Relaxed structures from a DFT study of MoF6 adsorbed on β-Si3N4(0001) with 6.0 OH and 6.0 NH per nm²

They can include metastable forms and reference structures, such as a clean host or a free molecule. Learned potentials proposed many of the starting structures, and made any amorphous part.

A slab (F6H36MoN60O9Si45), relaxed in r2SCAN+rVV10 with the first 60 atoms held:
157
Lattice="13.1581 0 0 -6.5791 11.3953 0 0 0 29" pbc="T T F"
H 10.907 0.976 5
H 6.859 1.361 5
H 1.971 1.461 5
H 4.328 4.775 5
H 0.28 5.159 5
H 8.55 5.26 5
H -2.251 8.573 5
H 6.859 8.957 5
H 1.971 9.058 5
H 4.546 1.866 5.36
H -0.657 2.727 5.36
H 9.268 3.005 5.359
H -2.033 5.664 5.36
H 5.922 6.525 5.36
H 2.689 6.803 5.359
H 4.546 9.463 5.36
H -0.657 10.323 5.36
H -3.89 10.602 5.359
N 8.772 0 6.197
Si 10.487 0.212 6.197
Si 7.731 1.379 6.197
Si 1.52 2.207 6.197
N -0.203 2.392 6.197
N 4.609 2.426 6.197
N 8.752 2.779 6.197
N 2.193 3.798 6.197
Si 3.908 4.011 6.197
Si 1.152 5.177 6.197
Si 8.099 6.006 6.197
N -1.97 6.225 6.197
N 6.376 6.191 6.197
N 2.173 6.577 6.197
N -4.386 7.597 6.197
Si -2.672 7.809 6.197
Si 7.731 8.975 6.197
Si 1.52 9.804 6.197
N -0.203 9.989 6.197
N 4.609 10.023 6.197
N -4.406 10.375 6.197
N 4.386 0 7.649
N 10.985 1.02 7.649
N 1.97 1.372 7.649
N 6.782 1.406 7.649
Si 5.059 1.591 7.649
Si -1.152 2.42 7.649
Si 9.251 3.586 7.649
N -2.193 3.799 7.649
N 4.406 4.818 7.649
N 0.203 5.205 7.649
N 8.549 5.171 7.649
Si -1.52 5.389 7.649
Si 5.427 6.218 7.649
Si 2.672 7.384 7.649
N 4.386 7.597 7.649
N -2.173 8.617 7.649
N 1.97 8.969 7.649
N 6.782 9.003 7.649
Si 5.059 9.188 7.649
Si -1.152 10.017 7.649
Si -3.908 11.183 7.649
N 8.774 0 9.11
Si 10.494 0.199 9.097
Si 7.733 1.374 9.099
Si 1.507 2.208 9.1
N -0.22 2.393 9.097
N 4.622 2.416 9.101
N 8.764 2.782 9.105
N 2.19 3.796 9.105
Si 3.907 4.001 9.098
Si 1.162 5.187 9.099
Si 8.078 6.012 9.095
N -1.967 6.209 9.1
N 6.357 6.191 9.098
N 2.182 6.591 9.097
N 8.771 7.594 9.123
Si -2.665 7.801 9.107
Si 7.741 8.991 9.099
Si 1.508 9.804 9.094
N -0.218 9.995 9.102
N 4.623 10.013 9.102
N -4.393 10.389 9.1
N 10.978 1.015 10.549
Si 9.281 3.63 10.512
N 4.381 4.816 10.54
N 0.224 5.225 10.55
N 1.978 8.985 10.534
N 6.803 9.026 10.549
N 4.383 0.002 10.648
N 1.941 1.381 10.551
N 6.797 1.403 10.56
Si 5.064 1.594 10.572
Si -1.146 2.406 10.566
N -2.183 3.797 10.642
N 8.514 5.162 10.557
Si -1.488 5.396 10.564
Si 5.397 6.203 10.554
Si 2.666 7.403 10.56
N -2.175 8.602 10.565
Si 5.086 9.181 10.563
Si -1.162 10.008 10.568
Si -3.915 11.21 10.566
N 4.384 7.602 10.652
N 4.599 2.491 11.936
N -2.018 6.237 11.949
N 6.406 6.227 11.93
N -0.133 10.028 11.93
Si 10.505 0.213 12.014
Si 7.683 1.256 12.023
Si 1.549 2.228 12.027
N -0.162 2.426 11.968
N 8.738 2.754 12.012
Si 3.892 4.028 12.018
Si 1.151 5.166 12.025
Si 8.09 6.047 11.995
N 2.166 6.55 11.97
Si -2.678 7.804 12.021
Si 7.73 8.961 12.018
Si 1.547 9.804 12.001
N 4.601 10.042 11.974
N -4.407 10.335 11.965
N 2.194 3.812 12.113
N -4.384 7.599 12.131
N 2.227 11.387 12.101
H 8.205 3.458 12.545
H 9.55 2.613 12.641
H 2.924 6.481 12.649
H -3.654 10.288 12.65
H -0.494 3.106 12.655
H -2.289 5.606 12.705
H 6.028 6.792 12.685
H 4.15 9.426 12.651
H 4.609 1.958 12.799
H -0.63 10.055 12.814
H 1.812 0.474 13.314
O 10.872 1.1 13.322
O 2.036 1.413 13.347
O 6.763 1.417 13.345
O 4.297 4.884 13.348
O 8.433 5.152 13.309
H 1.837 8.072 13.307
O -2.191 8.703 13.308
O 6.785 8.909 13.345
O 2.063 9.014 13.328
H 6.078 9.57 13.332
H 11.768 1.46 13.354
O 0.229 5.079 13.36
H -0.484 5.713 13.484
H 5.226 4.904 13.6
F 10.58 4.052 13.906
H 7.23 1.694 14.147
H -2.439 8.298 14.15
F -2.891 6.241 14.663
F 8.767 2.858 14.787
Mo 9.115 4.731 15.035
F 7.275 4.49 15.366
F 8.682 6.015 16.298
F 10.204 4.107 16.37

A slab (F6H36MoN60O9Si45), relaxed in r2SCAN+rVV10 with the first 60 atoms held:
157
Lattice="13.1581 0 0 -6.5791 11.3953 0 0 0 29" pbc="T T F"
H 10.907 0.976 5
H 6.859 1.361 5
H 1.971 1.461 5
H 4.328 4.775 5
H 0.28 5.159 5
H 8.55 5.26 5
H -2.251 8.573 5
H 6.859 8.957 5
H 1.971 9.058 5
H 4.546 1.866 5.36
H -0.657 2.727 5.36
H 9.268 3.005 5.359
H -2.033 5.664 5.36
H 5.922 6.525 5.36
H 2.689 6.803 5.359
H 4.546 9.463 5.36
H -0.657 10.323 5.36
H -3.89 10.602 5.359
N 8.772 0 6.197
Si 10.487 0.212 6.197
Si 7.731 1.379 6.197
Si 1.52 2.207 6.197
N -0.203 2.392 6.197
N 4.609 2.426 6.197
N 8.752 2.779 6.197
N 2.193 3.798 6.197
Si 3.908 4.011 6.197
Si 1.152 5.177 6.197
Si 8.099 6.006 6.197
N -1.97 6.225 6.197
N 6.376 6.191 6.197
N 2.173 6.577 6.197
N -4.386 7.597 6.197
Si -2.672 7.809 6.197
Si 7.731 8.975 6.197
Si 1.52 9.804 6.197
N -0.203 9.989 6.197
N 4.609 10.023 6.197
N -4.406 10.375 6.197
N 4.386 0 7.649
N 10.985 1.02 7.649
N 1.97 1.372 7.649
N 6.782 1.406 7.649
Si 5.059 1.591 7.649
Si -1.152 2.42 7.649
Si 9.251 3.586 7.649
N -2.193 3.799 7.649
N 4.406 4.818 7.649
N 0.203 5.205 7.649
N 8.549 5.171 7.649
Si -1.52 5.389 7.649
Si 5.427 6.218 7.649
Si 2.672 7.384 7.649
N 4.386 7.597 7.649
N -2.173 8.617 7.649
N 1.97 8.969 7.649
N 6.782 9.003 7.649
Si 5.059 9.188 7.649
Si -1.152 10.017 7.649
Si -3.908 11.183 7.649
N 8.767 0 9.107
Si 10.486 0.206 9.101
Si 7.74 1.39 9.099
Si 1.501 2.217 9.093
N -0.22 2.393 9.1
N 4.61 2.405 9.104
N 8.763 2.792 9.099
N 2.194 3.8 9.116
Si 3.914 3.999 9.1
Si 1.162 5.194 9.101
Si 8.085 6.003 9.095
N -1.961 6.211 9.104
N 6.361 6.198 9.098
N 2.19 6.591 9.1
N -4.383 7.593 9.109
Si -2.665 7.794 9.094
Si 7.736 8.97 9.093
Si 1.507 9.807 9.099
N -0.223 9.995 9.1
N 4.618 10.014 9.098
N -4.393 10.381 9.11
N 10.963 1.018 10.543
N 1.958 1.383 10.549
N 4.422 4.799 10.546
N 0.224 5.235 10.549
N 8.529 5.169 10.54
N -2.188 8.616 10.544
N 1.947 8.977 10.545
N 6.793 8.995 10.539
Si -3.893 11.233 10.525
N 6.799 1.429 10.55
Si 5.086 1.601 10.576
Si -1.166 2.401 10.57
Si 9.251 3.597 10.565
Si -1.492 5.383 10.569
Si 5.416 6.211 10.561
Si 2.666 7.409 10.567
Si 5.064 9.195 10.566
Si -1.15 10.002 10.571
N -2.191 3.801 10.662
N 4.388 7.6 10.659
N -2.193 11.394 10.686
N -0.14 2.407 11.93
N 4.588 10.08 11.936
Si 10.477 0.235 12.024
Si 7.732 1.36 12.021
Si 1.54 2.26 12.001
N 4.58 2.464 11.972
N 8.751 2.744 11.978
Si 3.899 4.037 12.016
Si 1.145 5.174 12.024
Si 8.13 6.002 12.004
N 6.433 6.228 11.953
N -1.987 6.257 11.971
N 2.172 6.547 11.966
Si -2.67 7.818 12.007
Si 7.661 8.847 12.012
Si 1.559 9.819 12.02
N -0.155 10.008 11.968
N -4.492 10.365 12.025
N 8.773 0.01 12.112
N 2.204 3.827 12.115
N -4.366 7.589 12.089
H -5.098 11.034 12.531
H 9.516 2.66 12.649
H -0.465 10.704 12.647
H 4.177 1.851 12.68
H -2.405 5.64 12.667
H 2.919 6.49 12.657
H 6.063 6.815 12.696
H -3.716 10.23 12.692
H -0.564 2.79 12.769
H 4.454 9.502 12.759
O 10.905 1.097 13.333
O 6.772 1.283 13.336
O 2.143 1.405 13.256
H 8.471 4.259 13.286
O 4.325 4.892 13.339
O 8.654 5.211 13.325
H 1.837 8.072 13.32
O -2.298 8.734 13.3
O 6.734 8.849 13.329
H -1.378 9.037 13.315
O 2.059 9.013 13.341
H 6.074 1.948 13.38
O 0.212 5.135 13.353
H 5.267 5.081 13.411
H -0.48 5.807 13.366
H 11.793 0.916 13.69
H 6.634 9.706 13.792
F 0.215 0.017 13.974
F 0.382 2.258 14.783
F -4.287 10.587 14.803
Mo 1.71 0.961 15.077
F 3.58 1.106 15.149
F 0.694 0.138 16.37
F 2.017 2.138 16.462

A slab (F6H36MoN60O9Si45), relaxed in r2SCAN+rVV10 with the first 60 atoms held:
157
Lattice="13.1581 0 0 -6.5791 11.3953 0 0 0 29" pbc="T T F"
H 10.907 0.976 5
H 6.859 1.361 5
H 1.971 1.461 5
H 4.328 4.775 5
H 0.28 5.159 5
H 8.55 5.26 5
H -2.251 8.573 5
H 6.859 8.957 5
H 1.971 9.058 5
H 4.546 1.866 5.36
H -0.657 2.727 5.36
H 9.268 3.005 5.359
H -2.033 5.664 5.36
H 5.922 6.525 5.36
H 2.689 6.803 5.359
H 4.546 9.463 5.36
H -0.657 10.323 5.36
H -3.89 10.602 5.359
N 8.772 0 6.197
Si 10.487 0.212 6.197
Si 7.731 1.379 6.197
Si 1.52 2.207 6.197
N -0.203 2.392 6.197
N 4.609 2.426 6.197
N 8.752 2.779 6.197
N 2.193 3.798 6.197
Si 3.908 4.011 6.197
Si 1.152 5.177 6.197
Si 8.099 6.006 6.197
N -1.97 6.225 6.197
N 6.376 6.191 6.197
N 2.173 6.577 6.197
N -4.386 7.597 6.197
Si -2.672 7.809 6.197
Si 7.731 8.975 6.197
Si 1.52 9.804 6.197
N -0.203 9.989 6.197
N 4.609 10.023 6.197
N -4.406 10.375 6.197
N 4.386 0 7.649
N 10.985 1.02 7.649
N 1.97 1.372 7.649
N 6.782 1.406 7.649
Si 5.059 1.591 7.649
Si -1.152 2.42 7.649
Si 9.251 3.586 7.649
N -2.193 3.799 7.649
N 4.406 4.818 7.649
N 0.203 5.205 7.649
N 8.549 5.171 7.649
Si -1.52 5.389 7.649
Si 5.427 6.218 7.649
Si 2.672 7.384 7.649
N 4.386 7.597 7.649
N -2.173 8.617 7.649
N 1.97 8.969 7.649
N 6.782 9.003 7.649
Si 5.059 9.188 7.649
Si -1.152 10.017 7.649
Si -3.908 11.183 7.649
N 8.767 -0.001 9.107
Si 10.486 0.206 9.101
Si 7.741 1.391 9.098
Si 1.501 2.215 9.097
N -0.22 2.392 9.1
N 4.61 2.406 9.102
N 8.761 2.793 9.098
N 2.194 3.798 9.118
Si 3.914 3.999 9.101
Si 1.162 5.193 9.102
Si 8.083 6.003 9.095
N -1.96 6.211 9.103
N 6.36 6.199 9.099
N 2.192 6.589 9.1
N -4.385 7.593 9.11
Si -2.665 7.793 9.094
Si 7.736 8.972 9.095
Si 1.508 9.806 9.099
N -0.222 9.993 9.099
N 4.619 10.014 9.099
N -4.39 10.38 9.108
N 10.96 1.018 10.542
N 6.799 1.433 10.548
N 4.423 4.796 10.548
N 0.224 5.233 10.55
N 8.525 5.171 10.542
N -2.187 8.614 10.544
N 1.945 8.973 10.545
N 6.796 9.007 10.546
Si -3.886 11.231 10.521
N 1.957 1.377 10.555
Si 5.087 1.6 10.57
Si -1.169 2.402 10.568
Si 9.248 3.599 10.565
Si -1.492 5.381 10.568
Si 5.414 6.211 10.563
Si 2.667 7.406 10.568
Si 5.066 9.198 10.57
Si -1.148 10 10.567
N 4.393 -0.001 10.678
N -2.194 3.803 10.657
N 4.389 7.602 10.661
N -0.148 2.414 11.927
N 4.587 10.083 11.941
Si 10.472 0.237 12.025
Si 7.734 1.361 12.018
Si 1.53 2.248 12.012
N 4.571 2.457 11.97
N 8.751 2.744 11.977
Si 3.894 4.034 12.019
Si 1.145 5.165 12.027
Si 8.128 6.008 12.005
N 6.429 6.231 11.957
N -1.99 6.253 11.97
N 2.175 6.537 11.965
Si -2.673 7.813 12.004
Si 7.67 8.871 12.02
Si 1.557 9.816 12.02
N -0.157 10.005 11.969
N -4.44 10.354 12.027
N 8.767 0.007 12.11
N 2.201 3.815 12.121
N -4.37 7.596 12.092
H 9.516 2.661 12.648
H -3.627 10.152 12.631
H -0.461 10.712 12.639
H -4.925 11.078 12.592
H 4.148 1.836 12.658
H -2.408 5.636 12.665
H 2.922 6.482 12.656
H 6.067 6.838 12.689
H -0.574 2.793 12.767
H 4.448 9.504 12.762
O 10.875 1.112 13.33
O 2.049 1.338 13.264
O 6.759 1.303 13.325
H 6.066 1.977 13.32
H 8.472 4.265 13.288
O 4.335 4.89 13.334
O 8.654 5.216 13.325
H 1.839 8.066 13.315
O -2.292 8.735 13.294
O 6.752 8.878 13.341
H -1.37 9.036 13.29
O 2.057 9.008 13.339
O 0.21 5.135 13.353
H 5.274 5.109 13.368
H -0.484 5.805 13.36
H 11.742 0.928 13.732
H 6.615 9.743 13.784
F 0.105 0.001 14.103
F 0.08 2.286 14.793
F -4.263 10.838 14.78
Mo 1.507 1.101 15.133
F 2.327 2.763 15.226
F 0.357 0.557 16.455
F 2.71 0.925 16.527

A slab (F6H36MoN60O9Si45), relaxed in r2SCAN+rVV10 with the first 60 atoms held:
157
Lattice="13.1581 0 0 -6.5791 11.3953 0 0 0 29" pbc="T T F"
H 10.907 0.976 5
H 6.859 1.361 5
H 1.971 1.461 5
H 4.328 4.775 5
H 0.28 5.159 5
H 8.55 5.26 5
H -2.251 8.573 5
H 6.859 8.957 5
H 1.971 9.058 5
H 4.546 1.866 5.36
H -0.657 2.727 5.36
H 9.268 3.005 5.359
H -2.033 5.664 5.36
H 5.922 6.525 5.36
H 2.689 6.803 5.359
H 4.546 9.463 5.36
H -0.657 10.323 5.36
H -3.89 10.602 5.359
N 8.772 0 6.197
Si 10.487 0.212 6.197
Si 7.731 1.379 6.197
Si 1.52 2.207 6.197
N -0.203 2.392 6.197
N 4.609 2.426 6.197
N 8.752 2.779 6.197
N 2.193 3.798 6.197
Si 3.908 4.011 6.197
Si 1.152 5.177 6.197
Si 8.099 6.006 6.197
N -1.97 6.225 6.197
N 6.376 6.191 6.197
N 2.173 6.577 6.197
N -4.386 7.597 6.197
Si -2.672 7.809 6.197
Si 7.731 8.975 6.197
Si 1.52 9.804 6.197
N -0.203 9.989 6.197
N 4.609 10.023 6.197
N -4.406 10.375 6.197
N 4.386 0 7.649
N 10.985 1.02 7.649
N 1.97 1.372 7.649
N 6.782 1.406 7.649
Si 5.059 1.591 7.649
Si -1.152 2.42 7.649
Si 9.251 3.586 7.649
N -2.193 3.799 7.649
N 4.406 4.818 7.649
N 0.203 5.205 7.649
N 8.549 5.171 7.649
Si -1.52 5.389 7.649
Si 5.427 6.218 7.649
Si 2.672 7.384 7.649
N 4.386 7.597 7.649
N -2.173 8.617 7.649
N 1.97 8.969 7.649
N 6.782 9.003 7.649
Si 5.059 9.188 7.649
Si -1.152 10.017 7.649
Si -3.908 11.183 7.649
N 8.772 0 9.119
Si 10.492 0.199 9.098
Si 7.74 1.391 9.098
Si 1.504 2.209 9.099
N -0.222 2.397 9.101
N 4.614 2.408 9.1
N 8.766 2.792 9.1
N 2.193 3.798 9.119
Si 3.913 3.996 9.098
Si 1.16 5.189 9.098
Si 8.084 6.008 9.098
N -1.965 6.207 9.101
N 6.359 6.195 9.099
N 2.186 6.589 9.099
N -4.386 7.597 9.119
Si -2.665 7.795 9.098
Si 7.74 8.988 9.098
Si 1.504 9.806 9.098
N -0.221 9.994 9.1
N 4.613 10.006 9.099
N -4.393 10.389 9.1
N 1.944 1.377 10.549
N 6.799 1.426 10.549
N 4.417 4.792 10.548
N 8.522 5.175 10.55
N -2.165 8.592 10.549
N 1.942 8.972 10.548
N 6.799 9.025 10.548
N 10.994 0.994 10.55
Si 5.079 1.587 10.564
Si -1.165 2.405 10.566
Si 9.244 3.605 10.566
N 0.221 5.226 10.55
Si -1.5 5.386 10.566
Si 5.414 6.203 10.562
Si 2.665 7.403 10.562
Si 5.079 9.183 10.562
Si -1.165 10.001 10.564
Si -3.914 11.202 10.564
N 4.386 0 10.664
N -2.193 3.798 10.666
N 4.386 7.597 10.659
Si 10.469 0.219 12.015
Si 7.731 1.358 12.017
Si 1.537 2.218 12.017
N -0.165 2.416 11.968
N 4.569 2.445 11.97
N 8.753 2.733 11.967
Si 3.892 4.021 12.016
Si 1.155 5.158 12.015
Si 8.113 6.018 12.015
N -2.01 6.246 11.968
N 6.41 6.22 11.967
N 2.182 6.532 11.967
Si -2.689 7.819 12.017
Si 7.73 8.957 12.016
Si 1.536 9.813 12.016
N -0.167 10.014 11.97
N 4.566 10.038 11.967
N -4.402 10.332 11.97
N 2.195 3.799 12.142
N -4.387 7.598 12.142
N 2.192 11.394 12.142
H 4.107 1.825 12.635
H 2.95 6.442 12.631
H 6.104 6.931 12.631
H 4.103 9.417 12.631
H -3.634 10.241 12.634
H -0.473 10.724 12.635
H 9.505 2.662 12.652
H -0.479 3.104 12.651
H -2.449 5.63 12.651
H 1.869 0.443 13.258
O 10.927 1.071 13.328
O 6.752 1.314 13.322
O 2.065 1.392 13.322
H 11.846 1.376 13.28
H 6.029 1.958 13.259
H 8.426 4.248 13.282
O 4.347 4.891 13.32
O 0.187 5.128 13.328
H 5.264 5.199 13.251
O 8.623 5.196 13.327
H -0.535 5.772 13.281
H 1.87 8.035 13.252
O -2.238 8.689 13.322
O 6.749 8.916 13.319
H -1.318 8.992 13.259
O 2.062 8.984 13.32
H 6.023 9.556 13.251
F -0.952 2.966 15.02
F 9.625 3.128 15.007
F -2.1 5.28 15.026
Mo 10.957 3.785 16.088
F 10.866 2.284 17.121
F -0.873 4.452 17.146
F 9.699 4.599 17.13

A slab (H36N60O9Si45), relaxed in r2SCAN+rVV10 with the first 60 atoms held:
150
Lattice="13.1581 0 0 -6.5791 11.3953 0 0 0 25" pbc="T T F"
H 10.907 0.976 5
H 6.859 1.361 5
H 1.971 1.461 5
H 4.328 4.775 5
H 0.28 5.159 5
H 8.55 5.26 5
H -2.251 8.573 5
H 6.859 8.957 5
H 1.971 9.058 5
H 4.546 1.866 5.36
H -0.657 2.727 5.36
H 9.268 3.005 5.359
H -2.033 5.664 5.36
H 5.922 6.525 5.36
H 2.689 6.803 5.359
H 4.546 9.463 5.36
H -0.657 10.323 5.36
H -3.89 10.602 5.359
N 8.772 0 6.197
Si 10.487 0.212 6.197
Si 7.731 1.379 6.197
Si 1.52 2.207 6.197
N -0.203 2.392 6.197
N 4.609 2.426 6.197
N 8.752 2.779 6.197
N 2.193 3.798 6.197
Si 3.908 4.011 6.197
Si 1.152 5.177 6.197
Si 8.099 6.006 6.197
N -1.97 6.225 6.197
N 6.376 6.191 6.197
N 2.173 6.577 6.197
N -4.386 7.597 6.197
Si -2.672 7.809 6.197
Si 7.731 8.975 6.197
Si 1.52 9.804 6.197
N -0.203 9.989 6.197
N 4.609 10.023 6.197
N -4.406 10.375 6.197
N 4.386 0 7.649
N 10.985 1.02 7.649
N 1.97 1.372 7.649
N 6.782 1.406 7.649
Si 5.059 1.591 7.649
Si -1.152 2.42 7.649
Si 9.251 3.586 7.649
N -2.193 3.799 7.649
N 4.406 4.818 7.649
N 0.203 5.205 7.649
N 8.549 5.171 7.649
Si -1.52 5.389 7.649
Si 5.427 6.218 7.649
Si 2.672 7.384 7.649
N 4.386 7.597 7.649
N -2.173 8.617 7.649
N 1.97 8.969 7.649
N 6.782 9.003 7.649
Si 5.059 9.188 7.649
Si -1.152 10.017 7.649
Si -3.908 11.183 7.649
N 8.777 0.001 9.117
Si 10.496 0.199 9.098
Si 7.739 1.386 9.101
Si 1.505 2.209 9.1
N -0.222 2.399 9.099
N 4.617 2.41 9.103
N 8.762 2.79 9.099
N 2.189 3.798 9.116
Si 3.91 3.998 9.098
Si 1.161 5.189 9.098
Si 8.081 6.005 9.098
N -1.968 6.209 9.101
N 6.357 6.192 9.1
N 2.184 6.591 9.098
N 8.769 7.595 9.122
Si -2.671 7.797 9.098
Si 7.74 8.989 9.096
Si 1.513 9.806 9.095
N -0.215 9.986 9.1
N 4.62 10.008 9.1
N -4.395 10.388 9.098
N 11.001 0.995 10.549
N 4.385 4.812 10.541
N 0.217 5.231 10.548
N 8.521 5.17 10.549
N 1.988 8.986 10.536
N 6.8 9.021 10.548
N 1.944 1.377 10.551
N 6.801 1.4 10.555
Si 5.078 1.587 10.571
Si -1.159 2.408 10.564
Si 9.241 3.597 10.563
Si -1.501 5.385 10.562
Si 5.407 6.197 10.561
Si 2.671 7.403 10.559
N -2.183 8.6 10.556
Si 5.079 9.183 10.562
Si -1.158 10.001 10.563
Si -3.909 11.207 10.559
N 10.962 3.798 10.666
N 4.391 7.597 10.664
N -2.191 11.39 10.651
N 4.595 2.481 11.933
N -0.14 9.958 11.927
Si 10.482 0.22 12.014
Si 7.724 1.337 12.014
Si 1.552 2.217 12.026
N -0.16 2.426 11.965
N 8.751 2.719 11.966
Si 3.892 4.019 12.015
Si 1.153 5.162 12.015
Si 8.104 6.004 12.012
N -2.018 6.242 11.973
N 6.406 6.207 11.966
N 2.174 6.542 11.967
Si -2.698 7.815 12.001
Si 7.729 8.954 12.01
Si 1.545 9.802 12.005
N 4.585 10.04 11.976
N -4.404 10.328 11.959
N 2.191 3.806 12.145
N 2.208 11.385 12.149
N 8.763 7.586 12.154
H 9.53 2.623 12.618
H -0.462 3.143 12.625
H -2.5 5.613 12.615
H 2.945 6.448 12.629
H 6.088 6.903 12.639
H 4.108 9.42 12.63
H -3.637 10.278 12.626
H 4.66 1.967 12.804
H -0.636 10.07 12.802
H 11.85 1.42 13.229
H 8.441 4.223 13.23
H -0.564 5.773 13.212
H 6.03 9.557 13.244
H 1.814 0.438 13.256
O 10.938 1.094 13.318
O 2.013 1.382 13.345
O 6.737 1.357 13.329
O 4.334 4.886 13.328
O 0.163 5.137 13.315
H 5.266 5.146 13.289
O 8.633 5.173 13.317
H 1.849 8.044 13.265
O -2.214 8.711 13.305
O 6.763 8.925 13.328
O 2.056 8.991 13.329
H 7.11 0.902 14.089
H -2.682 8.484 14.114
